Relaxed structures from a DFT study of an O vacancy in amorphous In-Ga-Zn oxide (In:Ga:Zn = 5:1:6)

They can include metastable forms and reference structures, such as a clean host or a free molecule. Learned potentials proposed many of the starting structures, and made any amorphous part.

A periodic cell (Ga6In30O89Zn36, charge +2), relaxed in r2SCAN:
161
Lattice="12.6607 0 0 0 12.6607 0 0 0 12.6607" pbc="T T T"
O 10.076 3.586 0.08
O 5.7 6.508 0.062
O 2.207 12.024 0.294
Zn 2.379 2.59 0.384
O 6.949 3.524 0.496
In 2.543 9.905 0.55
In 3.695 5.995 0.601
O 11.257 8.022 0.613
O 8.199 12.256 0.629
O 6.659 9.407 0.831
In 6.224 11.489 0.823
Zn 5.721 2.127 0.86
O 2.279 4.457 1.093
O 3.363 7.952 1.306
In 11.774 0.179 1.426
In 6.783 5.391 1.464
O 8.504 6.853 1.456
O 11.62 10.684 1.502
O 12.069 2.359 1.633
O 4.395 10.649 1.602
Zn 9.538 10.902 1.555
O 0.714 6.698 1.806
Zn 5.054 8.742 1.794
Ga 10.419 3.252 1.871
O 6.133 0.717 2.185
Zn 8.233 0.894 2.193
O 2.42 1.907 2.231
Zn 0.464 4.846 2.162
O 4.813 5.078 2.245
Zn 2.398 12.587 2.177
Zn 7.685 8.45 2.288
Zn 11.715 7.669 2.418
O 10.018 0.022 2.512
O 1.942 9.963 2.543
O 8.946 2.6 2.698
O 11.062 4.714 2.836
O 0.507 12.557 2.943
In 3.217 3.836 2.971
Zn 9.499 5.944 2.975
In 2.122 7.801 3.084
O 8.548 9.998 3.097
O 5.991 7.792 3.191
O 7.689 5.212 3.343
In 0.086 10.449 3.375
In 0.61 1.947 3.583
Zn 3.901 10.469 3.559
O 1.211 3.97 3.792
Zn 4.832 6.312 3.837
O 2.881 5.954 3.942
O 10.429 7.376 3.894
O 0.222 8.323 3.885
O 3.39 12.317 3.878
In 5.047 0.882 4.024
O 4.548 2.851 4.228
Zn 8.284 3.544 4.191
O 3.644 8.73 4.47
Zn 7.591 11.138 4.523
In 10.337 0.175 4.561
O 8.21 0.323 4.635
O 11.382 2.058 4.622
O 11.001 10.735 4.581
O 5.741 10.678 4.731
In 9.593 9.12 4.832
Zn 11.013 3.973 4.877
Zn 5.835 8.709 4.954
Zn 7.729 6.133 5.108
Ga 1.69 5.241 5.282
O 9.333 4.943 5.422
In 12.037 7.112 5.419
O 7.833 8.021 5.368
O 1.031 10.494 5.379
O 1.16 1.114 5.466
O 5.719 5.809 5.534
Zn 2.166 12.158 5.488
O 7.255 2.958 5.636
Zn 5.466 3.809 5.61
O 12.422 5.064 5.799
O 5.692 0.62 6.077
Ga 7.492 1.234 6.109
O 1.459 7.053 6.096
In 2.452 9.088 6.148
O 2.679 4.096 6.305
O 8.449 10.519 6.3
O 11.032 8.593 6.436
Zn 5.231 11.36 6.519
Zn 12.051 1.508 6.633
Zn 2.127 2.299 6.61
In 11.992 10.616 6.584
O 10.942 12.532 6.592
O 3.3 11.048 6.672
O 5.659 8.452 7.063
Zn 7.645 8.903 7.14
O 10.672 2.988 7.204
Ga 5.472 6.589 7.216
Zn 9.356 4.642 7.313
O 5.245 3.558 7.537
O 8.261 0.872 7.718
Zn 4.932 1.619 7.725
O 3.119 1.073 7.771
In 12.261 4.223 7.923
In 9.255 11.718 7.873
O 0.622 2.371 7.977
O 7.017 5.905 8.045
Zn 3.359 4.418 8.077
Zn 1.659 6.951 8.118
O 2.767 8.59 8.133
O 10.733 5.85 8.239
O 0.672 11.396 8.188
O 4.12 6.166 8.348
In 10.811 8.094 8.54
O 10.789 10.345 8.469
O 5.394 11.134 8.468
Ga 6.617 4.088 8.636
In 2.765 11.821 8.608
O 0.219 8.188 8.745
O 8.668 8.463 8.7
O 8.395 3.753 8.783
O 1.186 5.239 8.81
In 9.71 2.103 8.923
In 4.604 9.2 8.937
Ga 11.905 11.579 9.349
Zn 1.904 1.981 9.415
O 10.617 0.214 9.466
O 5.73 1.596 9.483
O 3.147 3.465 9.759
In 7.685 6.909 9.756
O 8.236 11.46 9.827
In 6.397 12.385 9.848
O 11.195 3.451 9.963
In 1.333 9.322 9.999
O 5.654 7.839 10.139
O 3.165 10.31 10.15
Zn 4.733 6.025 10.276
O 2.264 0.331 10.35
O 6.024 4.422 10.369
In 10.903 5.508 10.36
Zn 8.871 9.717 10.439
O 10.725 7.594 10.613
Zn 4.778 2.848 10.655
O 8.694 1.707 10.816
In 1.674 4.683 10.795
O 12.656 10.854 10.857
O 8.832 5.594 11.079
O 3.1 6.08 11.292
O 8.021 8.263 11.35
In 9.49 12.523 11.419
O 1.163 2.697 11.526
In 8.222 3.605 11.522
Zn 0.831 12.497 11.581
Zn 3.672 0.14 11.733
O 12.553 5.399 11.703
O 5.431 12.046 11.664
In 11.798 2.764 11.888
O 9.922 10.516 11.936
Zn 6.215 8.226 12.014
O 11.644 0.602 12.056
O 1.15 8.804 12.07
O 4.192 2.034 12.37
In 9.537 7.343 12.376
Zn 11.739 9.798 12.377
Zn 0.303 7.094 12.563

A periodic cell (Ga6In30O89Zn36, charge +2), relaxed in HSE06:
161
Lattice="12.6607 0 0 0 12.6607 0 0 0 12.6607" pbc="T T T"
O 10.123 3.602 0.087
O 5.689 6.559 0.138
O 2.219 12.004 0.302
Zn 2.384 2.616 0.387
O 6.956 3.554 0.497
In 3.694 5.995 0.628
O 11.26 8.048 0.582
In 2.551 9.901 0.602
O 8.179 12.248 0.652
O 6.658 9.404 0.835
In 6.214 11.473 0.835
Zn 5.723 2.152 0.863
O 2.285 4.47 1.126
O 3.349 7.935 1.345
In 11.763 0.183 1.439
O 8.523 6.858 1.433
In 6.778 5.406 1.476
O 11.602 10.697 1.515
O 4.405 10.618 1.619
Zn 9.524 10.927 1.607
O 12.067 2.335 1.651
O 0.704 6.719 1.812
Zn 5.062 8.7 1.786
Ga 10.44 3.245 1.875
O 6.113 0.735 2.195
Zn 8.22 0.893 2.221
O 2.404 1.917 2.235
Zn 0.475 4.868 2.179
Zn 2.39 12.599 2.184
O 4.813 5.051 2.254
Zn 7.681 8.442 2.286
Zn 11.714 7.699 2.398
O 10.021 0.035 2.527
O 1.929 9.971 2.562
O 8.949 2.608 2.671
O 11.068 4.711 2.832
O 0.501 12.557 2.942
In 3.2 3.835 2.988
Zn 9.516 5.952 2.956
In 2.113 7.809 3.106
O 8.553 9.98 3.114
O 5.99 7.777 3.206
O 7.705 5.237 3.327
In 0.084 10.463 3.387
In 0.602 1.947 3.585
Zn 3.927 10.471 3.573
O 1.203 3.967 3.803
Zn 4.825 6.292 3.842
O 2.868 5.956 3.947
O 10.438 7.388 3.884
O 0.214 8.343 3.875
O 3.406 12.322 3.877
In 5.038 0.904 4.03
Zn 8.285 3.56 4.162
O 4.499 2.846 4.254
O 3.62 8.736 4.478
Zn 7.593 11.121 4.539
In 10.336 0.176 4.569
O 8.218 0.306 4.626
O 11.378 2.053 4.623
O 11.001 10.737 4.583
O 5.746 10.656 4.735
In 9.602 9.118 4.84
Zn 11.028 3.982 4.87
Zn 5.842 8.694 4.958
Zn 7.736 6.136 5.103
Ga 1.683 5.245 5.29
O 9.325 4.921 5.413
In 12.04 7.128 5.396
O 7.861 8.02 5.375
O 1.019 10.496 5.401
O 1.16 1.118 5.455
O 5.728 5.789 5.536
Zn 2.165 12.156 5.467
O 7.224 2.918 5.552
Zn 5.466 3.792 5.62
O 12.416 5.087 5.796
O 5.697 0.606 6.067
Ga 7.494 1.227 6.087
O 1.439 7.066 6.075
In 2.446 9.099 6.148
O 2.658 4.104 6.321
O 8.466 10.521 6.305
O 11.047 8.594 6.435
Zn 5.225 11.352 6.517
Zn 12.049 1.506 6.635
Zn 2.118 2.297 6.61
In 11.971 10.625 6.584
O 10.936 12.53 6.586
O 3.292 11.056 6.692
O 5.664 8.417 7.038
Zn 7.636 8.919 7.139
O 10.692 2.993 7.222
Ga 5.49 6.57 7.212
Zn 9.386 4.642 7.308
O 5.279 3.525 7.554
O 8.295 0.895 7.68
Zn 4.94 1.593 7.741
O 3.115 1.072 7.768
In 12.27 4.223 7.922
In 9.24 11.736 7.87
O 0.621 2.377 7.977
Zn 3.38 4.409 8.075
O 7.032 5.912 8.06
Zn 1.604 6.964 8.096
O 2.778 8.546 8.099
O 10.753 5.856 8.243
O 0.614 11.424 8.182
O 4.157 6.138 8.348
O 5.55 10.995 8.416
In 10.816 8.097 8.532
O 10.758 10.35 8.463
Ga 6.633 4.111 8.644
In 2.667 11.851 8.58
O 8.4 3.742 8.749
O 8.676 8.461 8.689
O 1.169 5.253 8.809
O 0.216 8.228 8.763
In 9.71 2.114 8.925
In 4.597 9.173 8.892
Zn 1.896 1.995 9.426
Ga 11.865 11.563 9.364
O 10.605 0.22 9.475
O 5.666 1.475 9.518
In 7.705 6.927 9.749
O 3.139 3.468 9.757
O 8.226 11.49 9.829
In 6.33 12.272 9.86
O 11.198 3.465 9.97
In 1.349 9.328 10.014
O 3.159 10.343 10.03
O 5.655 7.838 10.127
Zn 4.74 6.018 10.268
O 2.236 0.337 10.355
O 6.023 4.399 10.368
In 10.922 5.519 10.353
Zn 8.876 9.729 10.408
Zn 4.778 2.827 10.634
O 10.697 7.594 10.589
O 8.752 1.752 10.847
In 1.673 4.704 10.781
O 12.65 10.832 10.853
O 8.842 5.594 11.067
O 3.134 6.031 11.322
O 8.031 8.271 11.336
In 9.457 12.536 11.411
O 1.153 2.748 11.54
In 8.268 3.622 11.57
Zn 0.834 12.463 11.597
Zn 3.664 0.145 11.73
O 12.577 5.467 11.661
O 5.396 11.969 11.68
In 11.791 2.733 11.864
O 9.91 10.554 11.893
Zn 6.229 8.229 11.999
O 11.66 0.594 12.072
O 1.246 8.805 12.056
O 4.194 2.029 12.372
In 9.542 7.35 12.357
Zn 11.69 9.836 12.379
Zn 0.326 7.131 12.565

A periodic cell (Ga6In30O89Zn36, charge +2), relaxed in r2SCAN:
161
Lattice="12.6607 0 0 0 12.6607 0 0 0 12.6607" pbc="T T T"
Zn 2.466 2.254 0.136
O 10.028 4.416 0.055
Zn 0.469 7.036 0.135
O 7.4 0.644 0.153
O 2.187 11.894 0.219
Zn 5.836 2.004 0.499
O 5.633 7.282 0.467
O 6.896 3.665 0.649
In 3.717 6.101 0.642
O 11.265 7.705 0.572
O 2.555 4.279 0.714
In 2.615 9.84 0.667
O 7.354 9.786 0.95
In 6.192 11.53 0.892
In 11.407 12.357 1.13
In 6.819 5.697 1.216
O 12.086 3.106 1.442
O 8.534 6.939 1.633
O 3.177 7.904 1.552
O 11.469 10.301 1.609
O 4.52 10.359 1.628
Zn 9.278 10.533 1.607
Zn 0.776 4.561 1.696
Ga 10.329 3.761 1.809
Zn 5.056 8.513 1.907
Zn 8.211 0.897 1.975
O 2.285 1.745 1.992
O 0.766 6.453 1.978
O 4.798 5.152 2.179
Zn 2.181 12.435 2.162
O 5.403 2.328 2.444
O 8.982 2.635 2.377
O 9.735 12.43 2.354
Zn 7.666 8.468 2.466
Zn 11.596 7.115 2.593
O 1.951 10.272 2.592
In 3.53 3.421 2.698
O 6.598 12.515 2.738
O 0.152 12.594 2.673
Zn 7.163 3.255 2.775
O 10.749 5.127 2.971
In 0.456 1.993 3.243
O 7.353 5.147 3.286
In 2.076 7.669 3.343
O 6.018 7.8 3.442
O 8.538 9.901 3.43
In 0.06 10.359 3.369
O 1.528 3.854 3.489
Zn 9.121 6.115 3.521
Zn 3.892 10.502 3.575
O 3.423 12.368 3.801
Zn 5.1 6.067 3.888
O 0.136 8.26 3.887
In 5.124 0.907 3.986
O 3.064 6.021 4.22
Zn 7.373 11.32 4.175
O 11.262 2.151 4.325
O 10.274 7.541 4.304
In 10.376 0.247 4.366
O 3.457 8.849 4.591
O 11.123 10.906 4.589
O 3.889 2.588 4.74
Zn 10.889 4.023 4.8
O 5.683 10.591 4.811
O 8.396 0.19 4.879
Ga 1.744 4.995 4.972
O 6.99 2.797 5.095
Zn 5.42 8.686 5.067
In 9.699 9.399 5.109
O 0.974 1.226 5.185
Zn 7.587 4.657 5.209
Zn 2.238 12.397 5.346
O 9.368 5.104 5.457
O 12.568 5.078 5.46
O 1.215 10.717 5.468
Zn 5.2 3.533 5.704
O 5.785 5.447 5.703
In 11.973 7.153 5.71
O 5.839 0.51 6.07
Ga 7.582 1.317 6.051
Zn 2.249 2.267 6.234
O 1.346 7.321 6.309
In 2.359 9.149 6.365
Zn 12.083 1.58 6.451
O 2.249 4.187 6.572
O 8.545 10.454 6.56
In 12.126 10.903 6.555
Zn 5.342 11.29 6.577
O 10.946 12.628 6.616
O 11.24 8.97 6.655
O 5.694 8.215 6.945
O 3.046 0.624 7
O 10.931 3.19 7.015
Ga 5.507 6.424 7.25
Zn 9.72 5.068 7.337
O 3.615 10.609 7.267
Zn 4.808 1.309 7.55
In 0.064 4.224 7.567
Zn 7.37 9.255 7.559
O 8.375 1.209 7.709
O 5.333 3.237 7.661
O 11.266 6.193 7.698
O 0.764 2.237 7.833
In 9.251 11.952 7.943
Zn 1.993 6.715 8.049
Zn 3.511 4.198 8.079
O 8.561 7.878 8.141
O 3.92 6.102 8.15
O 6.111 10.61 8.333
O 0.471 11.099 8.445
O 8.571 4.048 8.505
O 2.522 8.505 8.538
In 10.596 8.222 8.584
In 2.55 11.974 8.579
Ga 6.765 3.874 8.737
In 10.009 2.446 8.821
O 6.408 5.748 8.786
O 1.138 5.319 9.047
In 4.447 9.355 8.955
O 10.313 10.303 9.165
O 4.76 0.588 9.34
O 10.635 0.342 9.432
Zn 1.476 2.1 9.581
Ga 11.694 11.502 9.624
O 3.159 3.291 9.715
O 12.384 8.023 9.685
O 11.514 3.746 9.777
In 7.858 6.969 9.864
In 6.23 11.97 9.942
In 11.903 5.905 9.954
Zn 4.754 6.465 9.995
O 8.236 11.814 9.991
In 1.256 9.357 10.085
O 5.724 8.15 10.175
O 3.086 10.547 10.168
O 1.978 0.373 10.271
O 10.011 6.666 10.293
Zn 4.694 2.307 10.428
O 6.476 3.118 10.364
Zn 9.121 10.162 10.842
O 9.442 2.334 10.936
In 1.996 4.603 10.994
O 12.503 10.83 11.14
O 3.461 6.035 11.264
O 8.382 8.497 11.311
In 9.251 0.376 11.439
O 1.09 2.702 11.464
Zn 3.581 12.315 11.478
In 8.124 3.753 11.647
O 7.722 5.813 11.678
O 5.321 11.345 11.672
Zn 0.729 12.588 11.685
In 11.665 3.103 11.832
O 0.207 5.422 11.786
Zn 6.588 8.625 12.044
O 11.666 0.869 12.135
O 4.212 1.561 12.178
O 1.226 8.758 12.185
In 9.586 6.772 12.406
O 9.766 11.253 12.384
Zn 11.944 9.491 12.58

A periodic cell (Ga6In30O89Zn36, charge +2), relaxed in HSE06:
161
Lattice="12.6607 0 0 0 12.6607 0 0 0 12.6607" pbc="T T T"
O 10.046 4.381 0.047
Zn 2.477 2.29 0.143
Zn 0.464 7.041 0.141
O 7.381 0.631 0.166
O 2.207 11.881 0.21
Zn 5.837 2.015 0.507
O 5.637 7.254 0.476
O 6.9 3.684 0.649
O 11.258 7.714 0.569
In 3.726 6.077 0.659
In 2.611 9.838 0.674
O 2.564 4.282 0.758
O 7.349 9.787 0.949
In 6.179 11.512 0.893
In 11.398 12.382 1.122
In 6.829 5.697 1.236
O 12.091 3.103 1.455
O 3.159 7.882 1.545
O 8.535 6.939 1.63
O 4.512 10.335 1.62
O 11.473 10.33 1.588
Zn 9.283 10.547 1.605
Zn 0.786 4.556 1.721
Ga 10.331 3.746 1.802
Zn 5.033 8.486 1.902
Zn 8.204 0.882 1.984
O 2.282 1.75 1.996
O 0.751 6.452 1.984
Zn 2.175 12.442 2.149
O 4.795 5.139 2.2
O 8.976 2.627 2.359
O 9.745 12.436 2.355
O 5.408 2.321 2.451
Zn 7.658 8.471 2.462
Zn 11.597 7.115 2.596
O 1.936 10.28 2.58
In 3.532 3.406 2.709
O 6.575 12.501 2.731
O 0.147 12.602 2.659
Zn 7.167 3.261 2.776
O 10.746 5.112 2.964
In 0.457 1.984 3.249
O 7.367 5.149 3.284
In 2.064 7.667 3.338
O 6.008 7.796 3.435
O 8.546 9.893 3.432
In 0.052 10.366 3.35
O 1.532 3.837 3.506
Zn 9.138 6.106 3.532
Zn 3.884 10.504 3.566
O 3.424 12.369 3.799
Zn 5.079 6.067 3.9
O 0.139 8.275 3.876
In 5.117 0.903 3.982
O 3.035 6.037 4.228
Zn 7.366 11.313 4.164
O 11.264 2.135 4.332
O 10.282 7.543 4.326
In 10.373 0.242 4.369
O 3.441 8.852 4.582
O 11.129 10.907 4.577
O 3.904 2.586 4.735
Zn 10.896 4.024 4.786
O 5.678 10.59 4.812
O 8.398 0.185 4.865
Ga 1.744 4.982 4.974
O 7.003 2.791 5.102
Zn 5.41 8.69 5.056
In 9.711 9.408 5.105
O 0.974 1.229 5.186
Zn 7.583 4.654 5.204
Zn 2.235 12.403 5.342
O 9.368 5.087 5.454
O 12.575 5.089 5.473
O 1.211 10.722 5.476
Zn 5.22 3.513 5.713
O 5.78 5.44 5.709
In 11.977 7.162 5.718
Ga 7.582 1.302 6.043
O 5.833 0.511 6.061
Zn 2.241 2.259 6.246
O 1.332 7.352 6.316
In 2.352 9.157 6.353
Zn 12.08 1.575 6.462
In 12.126 10.898 6.546
O 2.259 4.183 6.569
O 8.566 10.444 6.569
Zn 5.322 11.286 6.572
O 10.953 12.613 6.604
O 11.242 8.977 6.651
O 5.72 8.202 6.919
O 3.043 0.615 7.018
O 10.942 3.19 7.049
Zn 9.739 5.04 7.327
Ga 5.521 6.426 7.254
O 3.595 10.601 7.265
Zn 4.811 1.3 7.561
In 0.07 4.223 7.561
Zn 7.371 9.25 7.557
O 8.386 1.191 7.689
O 5.343 3.237 7.671
O 11.26 6.201 7.7
O 0.764 2.251 7.835
In 9.259 11.955 7.937
Zn 1.999 6.721 8.038
Zn 3.527 4.209 8.074
O 3.936 6.111 8.157
O 8.574 7.897 8.174
O 6.082 10.594 8.331
O 0.453 11.114 8.433
O 8.573 4.03 8.496
O 2.518 8.508 8.543
In 10.606 8.229 8.579
In 2.516 11.958 8.57
Ga 6.773 3.885 8.747
In 10.006 2.445 8.845
O 6.431 5.76 8.784
O 1.124 5.323 9.028
In 4.422 9.36 8.961
O 10.309 10.304 9.166
O 10.62 0.339 9.419
O 4.8 0.609 9.355
Zn 1.5 2.113 9.581
Ga 11.68 11.505 9.619
O 3.164 3.311 9.711
O 12.382 8.025 9.677
O 11.495 3.744 9.812
In 11.895 5.901 9.948
In 7.887 6.958 9.868
In 6.21 11.939 9.933
Zn 4.757 6.47 10.006
O 8.209 11.806 9.979
In 1.249 9.351 10.084
O 3.066 10.55 10.145
O 5.692 8.166 10.179
O 1.987 0.378 10.253
O 10.025 6.675 10.31
Zn 4.707 2.328 10.428
O 6.481 3.162 10.381
Zn 9.116 10.165 10.835
O 9.404 2.306 10.937
In 1.993 4.625 10.966
O 12.504 10.827 11.119
O 3.486 5.997 11.289
O 8.377 8.494 11.309
In 9.163 0.37 11.436
O 1.108 2.74 11.461
Zn 3.588 12.35 11.473
In 8.137 3.76 11.661
O 7.752 5.815 11.677
O 5.316 11.363 11.676
Zn 0.751 12.566 11.673
In 11.687 3.087 11.841
O 0.233 5.455 11.758
Zn 6.584 8.599 12.041
O 11.726 0.875 12.147
O 4.214 1.589 12.177
O 1.233 8.77 12.183
In 9.584 6.79 12.407
O 9.751 11.285 12.37
Zn 11.959 9.498 12.578

A periodic cell (Ga6In30O89Zn36, charge +2), relaxed in r2SCAN:
161
Lattice="12.6607 0 0 0 12.6607 0 0 0 12.6607" pbc="T T T"
Zn 2.48 2.273 0.132
O 10.045 4.384 0.06
Zn 0.458 7.042 0.107
O 7.423 0.612 0.167
O 2.148 11.892 0.247
O 5.621 7.15 0.406
Zn 5.848 1.977 0.505
O 6.906 3.633 0.649
In 3.733 6.085 0.631
O 11.256 7.737 0.57
O 2.555 4.282 0.679
In 2.601 9.825 0.667
O 6.99 9.587 0.935
In 6.186 11.508 0.877
In 6.829 5.661 1.226
In 11.549 12.461 1.211
O 12.11 3.084 1.459
O 3.252 7.908 1.509
O 8.554 6.911 1.616
O 4.442 10.448 1.628
O 11.57 10.378 1.605
Zn 0.8 4.566 1.693
Zn 9.509 10.582 1.708
Ga 10.349 3.747 1.818
Zn 5.158 8.585 1.769
O 0.794 6.467 1.941
Zn 8.242 0.878 1.98
O 2.314 1.778 1.996
Zn 2.265 12.478 2.146
O 4.788 5.118 2.205
O 9.001 2.625 2.387
Zn 7.711 8.458 2.416
O 9.839 12.501 2.374
O 5.423 2.295 2.452
Zn 11.62 7.085 2.579
O 1.941 10.053 2.627
In 3.56 3.417 2.714
O 6.626 12.491 2.724
O 0.284 12.588 2.738
Zn 7.18 3.226 2.792
O 10.776 5.135 2.961
In 0.501 2.019 3.283
O 7.389 5.122 3.269
In 2.088 7.749 3.281
O 8.588 9.929 3.33
O 6.025 7.807 3.386
In 0.089 10.346 3.413
O 1.558 3.881 3.494
Zn 9.13 6.105 3.51
Zn 3.9 10.467 3.57
O 3.415 12.338 3.793
Zn 5.046 6.124 3.868
O 0.103 8.219 3.893
In 5.135 0.872 3.981
O 3.038 6.091 4.206
Zn 7.394 11.313 4.158
O 11.288 2.162 4.319
O 10.228 7.54 4.32
In 10.393 0.272 4.417
O 3.489 8.847 4.62
O 11.12 10.907 4.584
O 3.901 2.558 4.744
Zn 10.896 4.019 4.796
O 5.717 10.585 4.802
O 8.404 0.191 4.867
Ga 1.749 5.048 4.97
Zn 5.456 8.67 5.03
O 7.002 2.797 5.098
In 9.692 9.399 5.097
O 0.983 1.228 5.214
Zn 7.576 4.677 5.198
Zn 2.237 12.389 5.351
O 9.37 5.076 5.453
O 12.567 5.076 5.453
O 1.219 10.701 5.469
Zn 5.207 3.532 5.69
O 5.771 5.451 5.675
In 11.964 7.148 5.704
Ga 7.584 1.311 6.046
O 5.846 0.494 6.058
Zn 2.276 2.277 6.23
O 1.332 7.313 6.328
In 2.376 9.127 6.37
Zn 12.11 1.564 6.499
O 8.537 10.445 6.536
O 2.258 4.198 6.553
In 12.13 10.884 6.56
Zn 5.36 11.268 6.571
O 10.957 12.618 6.626
O 11.232 8.966 6.651
O 5.712 8.208 6.919
O 3.05 0.618 6.993
O 10.938 3.164 7.028
Ga 5.505 6.42 7.232
Zn 9.724 5.032 7.33
O 3.626 10.61 7.267
Zn 4.813 1.306 7.531
In 0.07 4.224 7.547
Zn 7.372 9.235 7.551
O 8.373 1.185 7.706
O 5.33 3.232 7.65
O 11.263 6.171 7.691
O 0.789 2.247 7.842
In 9.244 11.932 7.955
Zn 3.504 4.194 8.079
O 3.917 6.096 8.13
Zn 1.985 6.712 8.063
O 8.566 7.863 8.131
O 6.129 10.607 8.333
O 0.48 11.092 8.441
O 8.572 4.031 8.514
O 2.537 8.501 8.534
In 10.6 8.207 8.579
In 2.57 11.978 8.583
Ga 6.761 3.86 8.734
In 10.006 2.425 8.837
O 6.405 5.734 8.768
O 1.139 5.299 9.044
In 4.449 9.367 8.953
O 10.301 10.284 9.165
O 4.758 0.584 9.318
O 10.643 0.323 9.43
Zn 1.482 2.102 9.591
Ga 11.691 11.479 9.605
O 3.162 3.291 9.722
O 12.405 8.007 9.652
O 11.501 3.733 9.783
In 7.88 6.918 9.842
In 11.906 5.888 9.938
In 6.244 11.989 9.933
Zn 4.729 6.447 9.977
O 8.248 11.802 10.011
O 5.702 8.131 10.141
In 1.261 9.349 10.075
O 3.08 10.545 10.172
O 1.988 0.371 10.279
O 10.032 6.679 10.284
Zn 4.692 2.293 10.425
O 6.476 3.096 10.357
O 9.44 2.284 10.945
Zn 9.084 10.124 10.852
In 1.989 4.6 11.004
O 12.492 10.828 11.128
O 3.424 6.057 11.244
O 8.353 8.455 11.304
In 9.289 0.323 11.491
O 1.079 2.685 11.471
Zn 3.569 12.311 11.498
In 8.133 3.715 11.647
O 7.76 5.77 11.65
O 5.312 11.384 11.653
Zn 0.719 12.572 11.659
In 11.661 3.11 11.834
O 0.187 5.413 11.782
Zn 6.511 8.542 11.96
O 11.634 0.843 12.132
O 4.216 1.554 12.182
O 1.213 8.764 12.17
In 9.585 6.778 12.392
O 9.691 11.154 12.443
Zn 11.934 9.513 12.57

A periodic cell (Ga6In30O89Zn36, charge +2), relaxed in HSE06:
161
Lattice="12.6607 0 0 0 12.6607 0 0 0 12.6607" pbc="T T T"
Zn 2.497 2.309 0.138
O 10.072 4.257 0.06
Zn 0.442 7.051 0.11
O 7.413 0.585 0.185
O 2.157 11.887 0.242
O 5.624 7.099 0.407
Zn 5.859 1.98 0.515
In 3.741 6.063 0.642
O 11.243 7.769 0.566
O 6.923 3.642 0.656
O 2.551 4.294 0.692
In 2.591 9.825 0.674
O 6.924 9.556 0.925
In 6.167 11.485 0.874
In 6.843 5.652 1.241
In 11.577 12.516 1.232
O 12.133 3.053 1.509
O 3.241 7.889 1.495
O 8.552 6.92 1.611
O 4.419 10.439 1.62
O 11.602 10.431 1.588
Zn 0.812 4.563 1.718
Zn 9.56 10.606 1.718
Ga 10.359 3.698 1.827
Zn 5.141 8.565 1.754
O 0.773 6.469 1.943
Zn 8.236 0.854 1.993
O 2.327 1.795 2.002
Zn 2.28 12.502 2.132
O 4.776 5.096 2.226
O 8.998 2.598 2.407
Zn 7.691 8.467 2.408
O 9.867 12.517 2.375
O 5.437 2.283 2.464
Zn 11.619 7.083 2.585
O 1.926 10.024 2.622
In 3.572 3.4 2.734
O 6.604 12.468 2.715
O 0.308 12.602 2.743
Zn 7.19 3.227 2.803
O 10.771 5.109 2.949
In 0.514 2.022 3.303
O 7.401 5.124 3.263
In 2.078 7.756 3.269
O 8.603 9.926 3.313
O 6.008 7.803 3.378
In 0.093 10.351 3.407
O 1.576 3.874 3.512
Zn 9.147 6.093 3.51
Zn 3.89 10.467 3.563
O 3.418 12.339 3.79
Zn 5.021 6.126 3.874
O 0.103 8.228 3.892
In 5.133 0.863 3.98
Zn 7.39 11.302 4.145
O 3.011 6.119 4.215
O 11.3 2.146 4.348
O 10.234 7.541 4.332
In 10.388 0.272 4.425
O 3.475 8.854 4.619
O 11.124 10.907 4.567
O 3.921 2.55 4.745
O 8.402 0.187 4.848
Zn 10.903 4.024 4.784
O 5.717 10.584 4.804
Ga 1.754 5.044 4.975
Zn 5.444 8.675 5.02
O 7.016 2.796 5.111
In 9.704 9.404 5.085
O 0.993 1.236 5.219
Zn 7.571 4.681 5.192
Zn 2.238 12.396 5.349
O 9.37 5.066 5.445
O 12.576 5.089 5.463
O 1.214 10.706 5.47
Zn 5.227 3.517 5.705
O 5.764 5.447 5.679
In 11.971 7.159 5.705
Ga 7.584 1.298 6.037
O 5.841 0.496 6.051
Zn 2.273 2.275 6.247
O 1.315 7.346 6.345
In 2.37 9.134 6.363
Zn 12.106 1.567 6.503
O 8.56 10.433 6.537
In 12.128 10.879 6.544
O 2.269 4.2 6.553
O 11.233 8.972 6.641
Zn 5.345 11.263 6.568
O 10.966 12.605 6.607
O 5.739 8.197 6.893
O 3.047 0.613 7.014
O 10.945 3.17 7.061
Ga 5.513 6.425 7.234
Zn 9.74 5.007 7.316
O 3.605 10.607 7.265
Zn 4.818 1.299 7.543
In 0.073 4.23 7.54
Zn 7.374 9.229 7.548
O 8.386 1.164 7.681
O 5.334 3.237 7.665
O 11.258 6.174 7.693
O 0.786 2.267 7.842
In 9.254 11.93 7.948
Zn 3.513 4.209 8.084
O 3.926 6.108 8.133
Zn 1.979 6.722 8.065
O 8.58 7.879 8.163
O 6.106 10.597 8.333
O 0.465 11.102 8.418
O 8.566 4.021 8.496
O 2.536 8.507 8.539
In 10.615 8.21 8.568
In 2.53 11.964 8.572
Ga 6.762 3.877 8.747
O 6.421 5.752 8.766
In 9.993 2.422 8.851
O 1.122 5.299 9.034
In 4.423 9.385 8.96
O 10.299 10.277 9.16
O 4.804 0.611 9.336
O 10.639 0.311 9.404
Zn 1.504 2.119 9.589
O 12.413 8.003 9.633
Ga 11.681 11.474 9.589
O 3.162 3.314 9.73
O 11.467 3.73 9.819
In 7.915 6.892 9.836
In 11.893 5.879 9.937
In 6.235 11.968 9.927
Zn 4.713 6.461 9.981
O 8.232 11.793 9.997
O 5.651 8.151 10.143
In 1.256 9.338 10.075
O 3.055 10.555 10.151
O 1.992 0.378 10.259
O 10.052 6.712 10.301
Zn 4.705 2.319 10.43
O 6.471 3.159 10.382
Zn 9.072 10.12 10.832
O 9.363 2.229 10.907
In 1.979 4.618 10.998
O 12.498 10.828 11.099
O 3.43 6.036 11.262
O 8.327 8.451 11.294
In 9.237 0.3 11.496
O 1.087 2.71 11.472
Zn 3.573 12.342 11.49
O 7.821 5.764 11.649
O 5.307 11.401 11.65
Zn 0.732 12.553 11.64
In 8.158 3.708 11.664
In 11.682 3.087 11.84
O 0.195 5.439 11.762
Zn 6.477 8.512 11.944
O 11.658 0.844 12.138
O 4.223 1.577 12.186
O 1.217 8.777 12.167
In 9.555 6.878 12.384
O 9.667 11.148 12.43
Zn 11.951 9.541 12.568
